Relaxed structures from a DFT study of an adlayer of CN on Si-terminated Mo3Si(110)

They can include metastable forms and reference structures, such as a clean host or a free molecule. Learned potentials proposed many of the starting structures, and made any amorphous part.

A slab (C18Mo48N18Si24), relaxed in rev-vdW-DF2 with the first 32 atoms held:
108
Lattice="11.9807 0 0 -3.9936 11.2955 0 0 0 22.5" pbc="T T F"
Si 5.99 0 6
Si 9.984 1.412 6
Si 1.997 2.824 6
Si 5.99 4.236 6
Si -1.997 5.648 6
Si 1.997 7.06 6
Si 5.99 8.472 6
Si -1.997 9.884 6
Mo 0.499 0.706 6.865
Mo 3.494 0.706 6.865
Mo -0.499 3.53 6.865
Mo 8.486 3.53 6.865
Mo 4.493 6.354 6.865
Mo 7.488 6.354 6.865
Mo 0.499 9.178 6.865
Mo 3.494 9.178 6.865
Mo 7.987 0.706 7.729
Mo 5.99 2.118 7.729
Mo 3.994 3.53 7.729
Mo 1.997 4.942 7.729
Mo 0 6.354 7.729
Mo -1.997 7.766 7.729
Mo 7.987 9.178 7.729
Mo 5.99 10.589 7.729
Mo 1.498 2.118 8.594
Mo 10.483 2.118 8.594
Mo 6.489 4.942 8.594
Mo 9.485 4.942 8.594
Mo 2.496 7.766 8.594
Mo 5.491 7.766 8.594
Mo -1.498 10.589 8.594
Mo 1.498 10.589 8.594
Si 4.007 1.426 9.416
Si 7.993 2.84 9.394
Si 3.975 5.619 9.438
Si -0.005 8.457 9.402
Si 3.994 9.899 9.416
Si 0.019 4.259 9.453
Si 7.99 7.077 9.473
Si 7.973 11.293 9.454
Mo 6.564 0.769 10.343
Mo 2.525 3.557 10.337
Mo -1.483 6.433 10.336
Mo -2.536 9.162 10.326
Mo 6.502 9.211 10.345
Mo 9.48 0.725 10.389
Mo 5.516 3.514 10.37
Mo 1.43 6.331 10.407
Mo 0.05 10.565 11.049
Mo 1.97 0.694 11.125
Mo 9.954 3.583 11.078
Mo 7.995 4.942 11.131
Mo 4 7.69 11.093
Mo 1.956 9.14 11.104
Mo -0.009 2.081 11.153
Mo 5.946 6.33 11.176
Mo 7.641 2.26 12.027
Mo 4.399 1.998 12.102
Mo 3.539 5.011 12.083
Mo -0.627 8.053 12.062
Mo 4.373 10.415 12.107
Mo 7.614 10.679 12.147
Mo 0.442 4.702 12.252
Mo 8.353 7.786 12.324
Si 6.076 0.133 12.804
C 3.464 0.435 12.842
C 10.134 2.214 12.813
N -0.893 3.144 12.785
Si -1.901 5.872 12.833
Si 2.05 2.785 12.852
C 7.433 6.159 12.878
N 2.664 7.856 12.88
Si 6.022 8.635 12.897
C 3.343 8.923 12.854
N -1.213 10.662 12.868
N 6.772 5.106 13.087
Si -2.479 9.653 13.634
Si 1.888 6.457 13.71
C 11.611 0.209 13.996
C 4.836 2.473 13.989
C 0.143 7.917 13.962
C 4.643 11.003 13.981
C 4.465 5.136 14.075
C 7.716 2.976 14.287
C 0.729 4.845 14.305
N 3.411 5.745 14.256
C 8.313 7.945 14.418
C 1.736 10.898 14.529
Si 9.794 1.557 14.592
C 1.993 2.275 14.622
Si 6.155 4.317 14.64
C 9.886 5.432 14.603
C 5.418 8.153 14.579
N 0.941 7.565 14.794
N 11.383 0.907 14.975
N 8.841 0.155 15.081
N 8.646 2.793 15.085
N 5.192 2.865 15.067
C -1.9 9.969 15.345
N 0.986 4.924 15.459
N 4.873 7.891 15.576
N 8.174 7.994 15.585
N 1.599 10.571 15.64
N 2.103 1.988 15.747
N 9.893 5.208 15.748
C 6.685 5.158 16.163
N -1.454 10.201 16.396
N 6.943 5.59 17.212

A slab (C18Mo48N18Si24), relaxed in rev-vdW-DF2 with the first 32 atoms held:
108
Lattice="11.9807 0 0 -3.9936 11.2955 0 0 0 22.5" pbc="T T F"
Si 5.99 0 6
Si 9.984 1.412 6
Si 1.997 2.824 6
Si 5.99 4.236 6
Si -1.997 5.648 6
Si 1.997 7.06 6
Si 5.99 8.472 6
Si -1.997 9.884 6
Mo 0.499 0.706 6.865
Mo 3.494 0.706 6.865
Mo -0.499 3.53 6.865
Mo 8.486 3.53 6.865
Mo 4.493 6.354 6.865
Mo 7.488 6.354 6.865
Mo 0.499 9.178 6.865
Mo 3.494 9.178 6.865
Mo 7.987 0.706 7.729
Mo 5.99 2.118 7.729
Mo 3.994 3.53 7.729
Mo 1.997 4.942 7.729
Mo 0 6.354 7.729
Mo -1.997 7.766 7.729
Mo 7.987 9.178 7.729
Mo 5.99 10.589 7.729
Mo 1.498 2.118 8.594
Mo 10.483 2.118 8.594
Mo 6.489 4.942 8.594
Mo 9.485 4.942 8.594
Mo 2.496 7.766 8.594
Mo 5.491 7.766 8.594
Mo -1.498 10.589 8.594
Mo 1.498 10.589 8.594
Si 4.013 1.422 9.444
Si 3.981 5.619 9.413
Si 8.001 7.108 9.412
Si 3.99 9.908 9.421
Si 7.998 2.81 9.46
Si 0.034 4.244 9.466
Si -0.01 8.461 9.462
Si 7.984 11.294 9.458
Mo 6.532 0.756 10.341
Mo 2.567 3.557 10.348
Mo -1.457 6.365 10.319
Mo 6.496 9.227 10.318
Mo 9.498 0.728 10.388
Mo 5.521 3.506 10.365
Mo 1.466 6.322 10.362
Mo -2.536 9.12 10.369
Mo 7.949 5.005 11.013
Mo 1.99 0.717 11.12
Mo 0.035 2.125 11.107
Mo 10.004 3.554 11.111
Mo 5.985 6.35 11.105
Mo 4.017 7.735 11.072
Mo 1.963 9.163 11.126
Mo 0.048 10.587 11.115
Mo 3.61 5.055 12.015
Mo 8.413 7.603 12.147
Mo -0.614 7.917 12.108
Mo 4.438 10.455 12.11
Mo 7.676 10.562 12.101
Mo 4.473 2.085 12.261
Mo 7.528 2.311 12.302
Mo 0.454 4.794 12.281
Si 6.059 0.082 12.844
Si 2.012 2.815 12.846
C 8.561 3.886 12.769
Si 6.095 8.405 12.83
C 3.393 8.966 12.848
C 3.427 0.553 12.9
N 9.063 5.057 12.889
N 2.694 7.906 12.851
N -1.298 10.82 12.897
C -0.764 3.146 13.008
Si 5.834 4.332 13.164
Si -1.516 5.997 13.448
Si -2.316 9.491 13.527
Si 1.832 6.557 13.654
N 10.816 2.535 14.006
C 0.224 7.987 13.969
C 4.849 10.914 14.009
C 7.695 11.138 14.053
C 4.349 5.155 14.181
N 3.333 5.792 14.216
C 8.224 7.772 14.215
C 7.984 2.307 14.312
C 4.814 2.493 14.281
C 0.81 4.854 14.328
C 5.419 8.099 14.524
C 1.861 2.245 14.59
C 6.808 4.917 14.626
C 1.835 10.873 14.591
N 1.002 7.658 14.84
Si 10.092 1.377 15.017
N 5.099 11.188 15.147
N 11.548 0.336 15.153
N 8.603 2.34 15.348
C -1.702 5.82 15.267
C -1.835 9.718 15.287
N 4.999 2.66 15.433
N 8.119 7.929 15.381
N 1.09 4.91 15.477
N 4.84 7.925 15.522
N 1.836 1.86 15.69
N 7.281 5.167 15.663
N 1.773 10.535 15.705
N -1.398 9.915 16.349
N -1.767 5.572 16.403

A slab (C18Mo48N18Si24), relaxed in rev-vdW-DF2 with the first 32 atoms held:
108
Lattice="11.9807 0 0 -3.9936 11.2955 0 0 0 22.5" pbc="T T F"
Si 5.99 0 6
Si 9.984 1.412 6
Si 1.997 2.824 6
Si 5.99 4.236 6
Si -1.997 5.648 6
Si 1.997 7.06 6
Si 5.99 8.472 6
Si -1.997 9.884 6
Mo 0.499 0.706 6.865
Mo 3.494 0.706 6.865
Mo -0.499 3.53 6.865
Mo 8.486 3.53 6.865
Mo 4.493 6.354 6.865
Mo 7.488 6.354 6.865
Mo 0.499 9.178 6.865
Mo 3.494 9.178 6.865
Mo 7.987 0.706 7.729
Mo 5.99 2.118 7.729
Mo 3.994 3.53 7.729
Mo 1.997 4.942 7.729
Mo 0 6.354 7.729
Mo -1.997 7.766 7.729
Mo 7.987 9.178 7.729
Mo 5.99 10.589 7.729
Mo 1.498 2.118 8.594
Mo 10.483 2.118 8.594
Mo 6.489 4.942 8.594
Mo 9.485 4.942 8.594
Mo 2.496 7.766 8.594
Mo 5.491 7.766 8.594
Mo -1.498 10.589 8.594
Mo 1.498 10.589 8.594
Si 4.002 1.435 9.424
Si 8.003 2.84 9.389
Si 3.981 5.615 9.433
Si 0.005 8.464 9.364
Si 3.979 9.904 9.415
Si 0.003 4.249 9.463
Si 8.007 7.076 9.466
Si 7.973 11.289 9.452
Mo 6.531 0.779 10.33
Mo 2.518 3.56 10.34
Mo -2.482 9.153 10.332
Mo 6.528 9.203 10.322
Mo 9.456 0.706 10.357
Mo 5.533 3.502 10.38
Mo -1.457 6.438 10.35
Mo 1.451 6.37 10.396
Mo 1.963 0.697 11.144
Mo 9.946 3.553 11.115
Mo 8.015 4.949 11.132
Mo 4.024 7.733 11.067
Mo 1.956 9.139 11.102
Mo 0.037 10.574 11.059
Mo -0.024 2.067 11.191
Mo 5.982 6.346 11.16
Mo 7.582 2.259 12.003
Mo 3.606 5.037 12.027
Mo 4.382 1.998 12.136
Mo -0.463 7.984 12.055
Mo 4.378 10.398 12.089
Mo 7.628 10.652 12.108
Mo 0.433 4.796 12.235
Mo 8.416 7.799 12.318
Si 6.083 0.144 12.814
Si -1.926 5.822 12.818
C 3.427 0.447 12.861
Si 2.052 2.858 12.858
C -0.758 3.347 12.895
C 7.471 6.191 12.889
Si 6.024 8.584 12.865
C 3.216 9.011 12.888
N -1.23 10.66 12.887
N 10.329 2.431 13.039
N 6.838 5.119 13.082
Si 2.216 6.553 13.417
N 2.288 8.285 13.367
Si -2.543 9.773 13.748
C 11.628 0.271 13.904
C 4.715 11.036 13.93
C 4.598 5.088 14.025
C 4.796 2.425 14.05
C -0.553 8.153 14.118
C 7.672 2.924 14.215
C 0.733 5.45 14.159
N 3.689 5.886 14.187
C 8.481 7.998 14.409
Si 9.867 1.635 14.624
Si 6.213 4.234 14.618
C 9.942 5.363 14.602
C 5.515 8.209 14.598
C 1.748 10.95 14.554
C 1.869 2.72 14.683
N 11.443 0.951 14.913
N 8.931 0.204 15.02
N 8.615 2.78 15.022
N 1.249 6.097 15.031
N 5.175 2.824 15.115
N -0.467 8.286 15.286
C -2.166 10.477 15.402
N 8.394 8.054 15.584
N 10.065 5.042 15.717
N 5.06 8.02 15.656
N 1.59 10.71 15.684
N 1.805 2.861 15.84
C 6.755 5.127 16.111
N -1.912 11.049 16.383
N 7.066 5.623 17.116

A slab (C18Mo48N18Si24), relaxed in rev-vdW-DF2 with the first 32 atoms held:
108
Lattice="11.9807 0 0 -3.9936 11.2955 0 0 0 22.5" pbc="T T F"
Si 5.99 0 6
Si 9.984 1.412 6
Si 1.997 2.824 6
Si 5.99 4.236 6
Si -1.997 5.648 6
Si 1.997 7.06 6
Si 5.99 8.472 6
Si -1.997 9.884 6
Mo 0.499 0.706 6.865
Mo 3.494 0.706 6.865
Mo -0.499 3.53 6.865
Mo 8.486 3.53 6.865
Mo 4.493 6.354 6.865
Mo 7.488 6.354 6.865
Mo 0.499 9.178 6.865
Mo 3.494 9.178 6.865
Mo 7.987 0.706 7.729
Mo 5.99 2.118 7.729
Mo 3.994 3.53 7.729
Mo 1.997 4.942 7.729
Mo 0 6.354 7.729
Mo -1.997 7.766 7.729
Mo 7.987 9.178 7.729
Mo 5.99 10.589 7.729
Mo 1.498 2.118 8.594
Mo 10.483 2.118 8.594
Mo 6.489 4.942 8.594
Mo 9.485 4.942 8.594
Mo 2.496 7.766 8.594
Mo 5.491 7.766 8.594
Mo -1.498 10.589 8.594
Mo 1.498 10.589 8.594
Si 4.004 1.403 9.444
Si 7.963 2.832 9.437
Si 0.048 4.223 9.415
Si 7.994 7.051 9.414
Si 0 8.474 9.424
Si 4.009 9.94 9.408
Si 3.988 5.605 9.456
Si 7.964 11.278 9.452
Mo 9.465 0.7 10.345
Mo -1.474 6.384 10.284
Mo 6.501 9.198 10.326
Mo 6.517 0.788 10.382
Mo 5.455 3.499 10.38
Mo 2.573 3.572 10.363
Mo 1.495 6.3 10.359
Mo -2.525 9.148 10.378
Mo 9.981 3.602 11
Mo 1.978 0.699 11.069
Mo -0.023 2.083 11.12
Mo 6.025 6.38 11.076
Mo 4.033 7.794 11.064
Mo 2.093 9.126 11.071
Mo 7.972 4.926 11.154
Mo 0.038 10.57 11.181
Mo 0.456 4.759 11.964
Mo 8.479 7.603 12.035
Mo -0.527 7.824 11.985
Mo 4.409 10.535 12.059
Mo 7.473 10.617 12.146
Mo 4.354 1.91 12.248
Mo 7.694 2.252 12.194
Mo 3.41 5.152 12.496
Si 1.9 2.777 12.792
C 0.817 9.364 12.791
C 10.636 2.848 12.854
C 4.633 6.629 12.875
N 5.416 7.634 12.869
Si 6.163 0.092 12.953
C 3.222 0.427 13.025
N 1.341 8.2 13.043
N -1.236 4.162 13.087
C 7.329 4.17 13.113
Si -2.351 9.822 13.119
N 8.276 5.078 13.229
Si 10.026 1.177 13.317
Si 5.509 4.002 13.289
C -1.838 6.923 13.337
N -2.033 8.203 13.648
Si 6.35 8.943 13.697
Si 2.087 6.767 13.916
N -1.271 10.957 13.876
C 4.603 10.104 14.041
C 7.57 1.746 14.202
C 4.745 2.384 14.212
Si 9.792 5.264 14.204
C 7.983 10.493 14.199
C 1.477 2.425 14.541
N 3.096 4.924 14.535
C 1.635 10.797 14.63
C 0.567 6.101 14.802
C 7.313 7.745 14.763
N 5.163 9.579 14.974
N 5.145 3.136 15.057
N -0.478 5.708 15.142
C 10.198 1.147 15.158
N 7.438 1.462 15.338
N 7.979 6.931 15.264
C 2.878 7.614 15.347
N 8.324 10.31 15.326
N 1.221 10.372 15.636
N 1.192 2.251 15.66
C 9.213 4.39 15.706
C 2.947 4.824 15.721
N 10.394 1.159 16.305
N 3.301 8.063 16.333
N 8.794 3.9 16.673

A slab (C18Mo48N18Si24), relaxed in rev-vdW-DF2 with the first 32 atoms held:
108
Lattice="11.9807 0 0 -3.9936 11.2955 0 0 0 22.5" pbc="T T F"
Si 5.99 0 6
Si 9.984 1.412 6
Si 1.997 2.824 6
Si 5.99 4.236 6
Si -1.997 5.648 6
Si 1.997 7.06 6
Si 5.99 8.472 6
Si -1.997 9.884 6
Mo 0.499 0.706 6.865
Mo 3.494 0.706 6.865
Mo -0.499 3.53 6.865
Mo 8.486 3.53 6.865
Mo 4.493 6.354 6.865
Mo 7.488 6.354 6.865
Mo 0.499 9.178 6.865
Mo 3.494 9.178 6.865
Mo 7.987 0.706 7.729
Mo 5.99 2.118 7.729
Mo 3.994 3.53 7.729
Mo 1.997 4.942 7.729
Mo 0 6.354 7.729
Mo -1.997 7.766 7.729
Mo 7.987 9.178 7.729
Mo 5.99 10.589 7.729
Mo 1.498 2.118 8.594
Mo 10.483 2.118 8.594
Mo 6.489 4.942 8.594
Mo 9.485 4.942 8.594
Mo 2.496 7.766 8.594
Mo 5.491 7.766 8.594
Mo -1.498 10.589 8.594
Mo 1.498 10.589 8.594
Si 3.976 1.398 9.429
Si 7.989 2.833 9.419
Si 0.007 4.262 9.405
Si 3.986 5.627 9.425
Si 7.967 7.056 9.445
Si 4.005 9.901 9.43
Si 7.975 11.256 9.436
Si -0.023 8.451 9.488
Mo 6.466 0.682 10.327
Mo 5.451 3.471 10.318
Mo 2.545 3.573 10.32
Mo 1.487 6.34 10.349
Mo -2.543 9.101 10.326
Mo 6.494 9.219 10.349
Mo 9.49 0.691 10.383
Mo -1.512 6.374 10.368
Mo 0.094 2.107 10.984
Mo 4.057 7.764 11.002
Mo 1.997 0.623 11.085
Mo 10.061 3.596 11.146
Mo 7.945 4.943 11.149
Mo 5.973 6.282 11.084
Mo 2.008 9.177 11.191
Mo -0.033 10.549 11.213
Mo 7.727 2.076 12.029
Mo 0.453 4.926 12.008
Mo 4.33 10.507 12.011
Mo 4.242 2.032 12.069
Mo 8.177 7.721 12.108
Mo 3.542 5.119 12.228
Mo 7.483 10.803 12.274
Mo -0.506 7.46 12.504
C -0.687 2.893 12.847
Si 5.845 3.956 12.811
C 0.492 9.104 12.791
Si -2.236 9.684 12.806
N 0.648 3.064 12.865
C 8.514 3.647 12.922
C 3.126 8.178 12.89
N 9.224 4.697 12.952
N 4.402 8.629 12.958
N 1.148 10.146 13.139
Si 10.091 1.479 13.174
C 7.331 0.761 13.446
Si 1.952 6.806 13.406
C 4.795 5.972 13.54
C 0.623 0.434 13.635
Si 2.152 2.318 13.569
Si 6.024 8.024 13.551
C 4.627 1.582 13.961
C 2.929 4.335 13.977
Si -1.753 5.788 14.024
C 8.35 7.042 13.993
C 6.705 10.063 13.98
N 3.16 11.154 14.239
N 5.377 6.608 14.401
C -1.358 10.093 14.441
N 1.28 1.047 14.455
C 6.368 3.949 14.581
N -0.764 7.429 14.621
N 2.542 3.574 14.826
N 6.291 9.314 14.83
N 8.731 6.379 14.929
Si 1.44 10.753 14.851
N 4.952 1.139 15.04
C 9.743 1.403 14.991
N -0.426 10.316 15.113
C -0.933 4.598 15.169
C 2.063 6.627 15.244
N 6.725 3.838 15.687
N -0.345 3.841 15.831
C -0.784 7.491 15.822
N 9.519 1.276 16.128
C 2 9.827 16.312
N 2.241 6.416 16.376
N 2.411 9.363 17.296

A slab (C20Mo48N20Si24), relaxed in rev-vdW-DF2 with the first 32 atoms held:
112
Lattice="11.9807 0 0 -3.9936 11.2955 0 0 0 22.5" pbc="T T F"
Si 5.99 0 6
Si 9.984 1.412 6
Si 1.997 2.824 6
Si 5.99 4.236 6
Si -1.997 5.648 6
Si 1.997 7.06 6
Si 5.99 8.472 6
Si -1.997 9.884 6
Mo 0.499 0.706 6.865
Mo 3.494 0.706 6.865
Mo -0.499 3.53 6.865
Mo 8.486 3.53 6.865
Mo 4.493 6.354 6.865
Mo 7.488 6.354 6.865
Mo 0.499 9.178 6.865
Mo 3.494 9.178 6.865
Mo 7.987 0.706 7.729
Mo 5.99 2.118 7.729
Mo 3.994 3.53 7.729
Mo 1.997 4.942 7.729
Mo 0 6.354 7.729
Mo -1.997 7.766 7.729
Mo 7.987 9.178 7.729
Mo 5.99 10.589 7.729
Mo 1.498 2.118 8.594
Mo 10.483 2.118 8.594
Mo 6.489 4.942 8.594
Mo 9.485 4.942 8.594
Mo 2.496 7.766 8.594
Mo 5.491 7.766 8.594
Mo -1.498 10.589 8.594
Mo 1.498 10.589 8.594
Si 7.965 2.813 9.444
Si -0.01 4.232 9.439
Si 3.989 5.671 9.444
Si 4.023 9.895 9.392
Si 7.979 11.29 9.408
Si 4.016 1.454 9.475
Si 7.998 7.074 9.456
Si -0.009 8.456 9.459
Mo 6.475 0.793 10.337
Mo 2.516 3.598 10.345
Mo -1.482 6.398 10.34
Mo -2.485 9.122 10.339
Mo 6.537 9.191 10.304
Mo 9.436 0.652 10.41
Mo 5.439 3.54 10.372
Mo 1.484 6.332 10.351
Mo 2.03 9.183 10.999
Mo 1.978 0.773 11.079
Mo -0.01 2.063 11.117
Mo 8.015 4.964 11.1
Mo 5.975 6.376 11.139
Mo 0.005 10.603 11.142
Mo 9.901 3.474 11.154
Mo 3.993 7.772 11.2
Mo 4.329 10.534 12.042
Mo 7.729 10.565 12.02
Mo 7.38 2.36 12.099
Mo 0.399 4.813 12.13
Mo 3.6 5.064 12.141
Mo 8.392 7.71 12.305
Mo -0.548 7.937 12.326
Mo 4.341 2.164 12.455
C -0.674 3.307 12.805
Si -1.976 5.708 12.848
Si 5.952 8.644 12.83
C 0.811 9.274 12.769
N -1.462 10.873 12.84
C 3.281 0.586 12.859
Si 2.007 3.018 12.949
N 6.656 5.113 12.915
C 7.387 6.141 12.882
N 1.58 10.291 12.851
N 10.799 2.148 13.023
C 3.118 7.729 13.063
Si 6.164 0.59 13.438
Si 5.565 3.961 13.692
Si -2.217 9.471 13.681
C 8.353 2.652 13.933
C 4.882 11.056 13.925
C 0.879 5.286 14.019
C 7.837 10.947 13.971
C 3.793 5.325 14.173
N 2.755 7.894 14.197
C -0.129 7.868 14.34
C 8.469 7.924 14.392
C 4.086 2.336 14.538
C 5.641 8.313 14.618
C 1.078 2.696 14.691
C 9.935 5.364 14.654
Si 10.524 1.561 14.778
N 9.283 0.238 14.938
N 9.099 2.667 14.874
N 11.664 0.159 15.055
C 6.21 0.229 15.24
N 1.163 5.514 15.155
N 0.072 2.537 15.287
N 3.609 5.779 15.263
C -1.71 10.107 15.337
C 6.203 4.13 15.403
N 0.473 7.867 15.361
Si 2.125 6.957 15.575
N 8.512 7.991 15.567
N 3.771 2.414 15.669
N 5.36 8.134 15.735
N 10.059 5.205 15.802
N -1.289 10.632 16.288
N 6.713 4.299 16.436
N 2.283 11.193 16.355
C 2.49 7.428 17.284
N 2.686 7.706 18.395

A slab (C20Mo48N20Si24), relaxed in rev-vdW-DF2 with the first 32 atoms held:
112
Lattice="11.9807 0 0 -3.9936 11.2955 0 0 0 22.5" pbc="T T F"
Si 5.99 0 6
Si 9.984 1.412 6
Si 1.997 2.824 6
Si 5.99 4.236 6
Si -1.997 5.648 6
Si 1.997 7.06 6
Si 5.99 8.472 6
Si -1.997 9.884 6
Mo 0.499 0.706 6.865
Mo 3.494 0.706 6.865
Mo -0.499 3.53 6.865
Mo 8.486 3.53 6.865
Mo 4.493 6.354 6.865
Mo 7.488 6.354 6.865
Mo 0.499 9.178 6.865
Mo 3.494 9.178 6.865
Mo 7.987 0.706 7.729
Mo 5.99 2.118 7.729
Mo 3.994 3.53 7.729
Mo 1.997 4.942 7.729
Mo 0 6.354 7.729
Mo -1.997 7.766 7.729
Mo 7.987 9.178 7.729
Mo 5.99 10.589 7.729
Mo 1.498 2.118 8.594
Mo 10.483 2.118 8.594
Mo 6.489 4.942 8.594
Mo 9.485 4.942 8.594
Mo 2.496 7.766 8.594
Mo 5.491 7.766 8.594
Mo -1.498 10.589 8.594
Mo 1.498 10.589 8.594
Si 0.007 0.005 9.45
Si 7.974 2.83 9.438
Si 0.019 4.24 9.419
Si 4.005 5.679 9.412
Si 7.98 7.07 9.4
Si 4.008 1.398 9.48
Si 0.009 8.503 9.465
Si 4.003 9.9 9.468
Mo 2.535 3.594 10.291
Mo -1.471 6.36 10.259
Mo 6.525 9.249 10.28
Mo 9.457 0.706 10.354
Mo 6.515 0.778 10.366
Mo 5.489 3.558 10.376
Mo 1.495 6.375 10.371
Mo -2.503 9.138 10.37
Mo 0.029 2.114 11.111
Mo 9.968 3.525 11.122
Mo 7.983 4.948 11.134
Mo 5.996 6.401 11.09
Mo 2.024 9.193 11.078
Mo 1.967 0.734 11.17
Mo 4.001 7.804 11.215
Mo -0.057 10.557 11.285
Mo 3.449 5.149 12.009
Mo 8.416 7.674 12.012
Mo -0.565 7.829 12
Mo 7.474 2.31 12.08
Mo 0.329 4.957 12.138
Mo 7.559 10.665 12.061
Mo 4.554 2.092 12.236
Mo 4.522 10.582 12.176
Si 2.109 3.025 12.792
Si 9.888 5.702 12.805
Si 6.037 8.51 12.777
N 1.359 10.087 12.843
N 10.705 2.307 12.907
C -0.562 3.357 12.898
C 3.34 0.767 12.983
C 7.12 4.987 12.997
C 3.237 7.799 13.104
C 0.436 9.183 13.203
N -1.4 11.066 13.198
Si 6.277 0.25 13.257
Si 9.852 0.898 13.605
C 0.785 5.771 13.93
C 9.038 8.119 13.858
C 8.188 2.221 14.041
C 3.777 5.204 13.985
C 5.131 2.746 14.08
C -3.627 10.807 14.146
N 6.909 5 14.178
N 2.88 7.969 14.243
N 11.325 0.168 14.271
C 4.685 10.402 14.262
C 1.672 2.683 14.549
C 5.953 7.774 14.517
C 9.756 5.302 14.604
C -0.109 9.269 14.65
Si -1.869 10.194 14.793
N 8.975 1.893 14.893
N -2.554 8.548 14.92
N 1.056 6.165 15.027
C 6.101 0.223 15.106
N 5.481 3.209 15.117
N 4.077 5.293 15.145
N 5.965 6.956 15.354
N 4.867 10.245 15.421
Si 5.788 4.992 15.519
N 1.299 2.55 15.647
Si 1.802 7.642 15.552
N 0.502 8.759 15.629
N 9.712 5.078 15.748
N 5.904 0.151 16.251
C -1.638 11.045 16.393
C 2.745 7.479 17.089
C 6.399 4.881 17.218
N 2.553 0.206 17.444
N 3.422 7.339 18.023
N 6.794 4.803 18.307

A slab (C20Mo48N20Si24), relaxed in rev-vdW-DF2 with the first 32 atoms held:
112
Lattice="11.9807 0 0 -3.9936 11.2955 0 0 0 22.5" pbc="T T F"
Si 5.99 0 6
Si 9.984 1.412 6
Si 1.997 2.824 6
Si 5.99 4.236 6
Si -1.997 5.648 6
Si 1.997 7.06 6
Si 5.99 8.472 6
Si -1.997 9.884 6
Mo 0.499 0.706 6.865
Mo 3.494 0.706 6.865
Mo -0.499 3.53 6.865
Mo 8.486 3.53 6.865
Mo 4.493 6.354 6.865
Mo 7.488 6.354 6.865
Mo 0.499 9.178 6.865
Mo 3.494 9.178 6.865
Mo 7.987 0.706 7.729
Mo 5.99 2.118 7.729
Mo 3.994 3.53 7.729
Mo 1.997 4.942 7.729
Mo 0 6.354 7.729
Mo -1.997 7.766 7.729
Mo 7.987 9.178 7.729
Mo 5.99 10.589 7.729
Mo 1.498 2.118 8.594
Mo 10.483 2.118 8.594
Mo 6.489 4.942 8.594
Mo 9.485 4.942 8.594
Mo 2.496 7.766 8.594
Mo 5.491 7.766 8.594
Mo -1.498 10.589 8.594
Mo 1.498 10.589 8.594
Si -0.006 4.226 9.449
Si 3.978 5.666 9.401
Si -0.017 8.45 9.45
Si 4.024 9.885 9.381
Si 7.982 11.29 9.439
Si 4.008 1.451 9.467
Si 7.979 2.821 9.469
Si 8.007 7.071 9.454
Mo 6.475 0.774 10.311
Mo 1.481 6.316 10.35
Mo -1.493 6.389 10.348
Mo -2.483 9.129 10.346
Mo 6.536 9.19 10.306
Mo 9.451 0.666 10.39
Mo 5.466 3.544 10.352
Mo 2.553 3.602 10.36
Mo 2.025 9.158 10.978
Mo 1.975 0.763 11.082
Mo 8.002 4.953 11.145
Mo 5.971 6.388 11.079
Mo -0.02 2.07 11.155
Mo 9.914 3.493 11.202
Mo 3.97 7.744 11.215
Mo 0.003 10.6 11.15
Mo 4.337 10.52 11.993
Mo 7.478 2.256 12.149
Mo 0.401 4.819 12.15
Mo 3.675 5.043 12.101
Mo 7.708 10.583 12.074
Mo 8.406 7.716 12.313
Mo -0.599 7.931 12.326
Mo 4.523 2.127 12.406
C 0.807 9.216 12.741
Si 2.076 2.928 12.844
Si 5.927 8.651 12.826
N 1.565 10.241 12.806
C 3.303 0.67 12.852
C -0.618 3.318 12.921
N 6.482 5.241 12.888
Si -1.984 5.696 12.876
C 7.279 6.225 12.866
N -1.387 10.914 12.858
N 10.695 2.246 13.086
C 3.124 7.612 13.099
Si 6.231 0.474 13.439
Si 5.978 3.759 13.735
Si -2.308 9.59 13.663
C 4.825 10.899 13.888
C 8.225 2.554 13.985
C 0.907 5.353 14.015
C 7.799 11.255 13.959
C 3.836 5.055 14.164
N 2.726 7.752 14.226
C -0.272 7.971 14.324
C 8.511 7.914 14.398
C 4.584 2.208 14.51
Si 10.136 1.423 14.648
C 1.672 2.629 14.614
C 5.638 8.22 14.593
C 9.957 5.309 14.674
N 9.159 0.002 14.976
N 11.634 0.587 15.002
N 8.895 2.59 15.017
N 1.215 5.644 15.128
C 2.239 11.147 15.184
N 3.831 5.259 15.325
C -1.856 10.209 15.339
C 6.497 4.308 15.406
N 0.256 8.036 15.4
Si 1.798 7.21 15.598
N 8.55 7.957 15.574
N 4.591 2.18 15.689
N 1.356 2.603 15.736
N 5.375 7.995 15.706
N 10.141 5.074 15.802
N 2.201 10.428 16.099
N -1.453 10.717 16.306
N 6.947 4.742 16.388
C 2.514 7.37 17.234
N 2.895 7.442 18.329
